Relaxed point defects in Ba2N (R-3m)

Each is one defect in a periodic cell, named by the atoms that it adds and removes. Nearby atoms may have rearranged, and its site needn't be the most stable one. Unless it was free, the lattice is the bulk crystal's, which may come from another functional.

One N vacancy (Ba32N15), relaxed in r2SCAN:
47
Lattice="8.0238 -4.6325 -7.6571 0 9.2651 -7.6571 8.0238 4.6325 7.6571" pbc="T T T"
Ba 8.024 -2.125 -9.203
Ba 2.172 8.011 -9.203
Ba 13.876 8.011 -9.203
Ba 6.016 1.185 -9.139
Ba 10.032 1.185 -9.139
Ba 4.034 4.617 -9.139
Ba 8.024 4.633 -9.127
Ba 12.013 4.617 -9.139
Ba 6.042 8.095 -9.139
Ba 10.005 8.095 -9.139
N 6.029 -1.177 -7.657
N 4.012 2.316 -7.657
N 1.995 5.809 -7.657
N 8.024 2.307 -7.64
N 6.01 5.795 -7.64
N 10.038 5.795 -7.64
Ba 8.024 0.012 -6.139
Ba 6.017 3.474 -6.149
Ba 10.03 3.474 -6.149
Ba 4.022 6.943 -6.139
Ba 8.024 6.949 -6.149
Ba 12.025 6.943 -6.139
Ba 4.022 2.322 -1.518
Ba 8.024 2.316 -1.508
Ba 12.025 2.322 -1.518
Ba 6.017 5.791 -1.508
Ba 10.03 5.791 -1.508
Ba 8.024 9.253 -1.518
N 3.99 0 0
N 8.024 0 0
N 12.057 0 0
N 1.995 3.456 0
N 6.01 3.47 -0.017
N 10.038 3.47 -0.017
N 4.012 6.949 0
N 8.024 6.958 -0.017
N 6.029 10.442 0
Ba 6.042 1.17 1.482
Ba 10.005 1.17 1.482
Ba 2.172 1.254 1.546
Ba 13.876 1.254 1.546
Ba 4.034 4.648 1.482
Ba 8.024 4.633 1.47
Ba 12.013 4.648 1.482
Ba 6.016 8.08 1.482
Ba 10.032 8.08 1.482
Ba 8.024 11.39 1.546
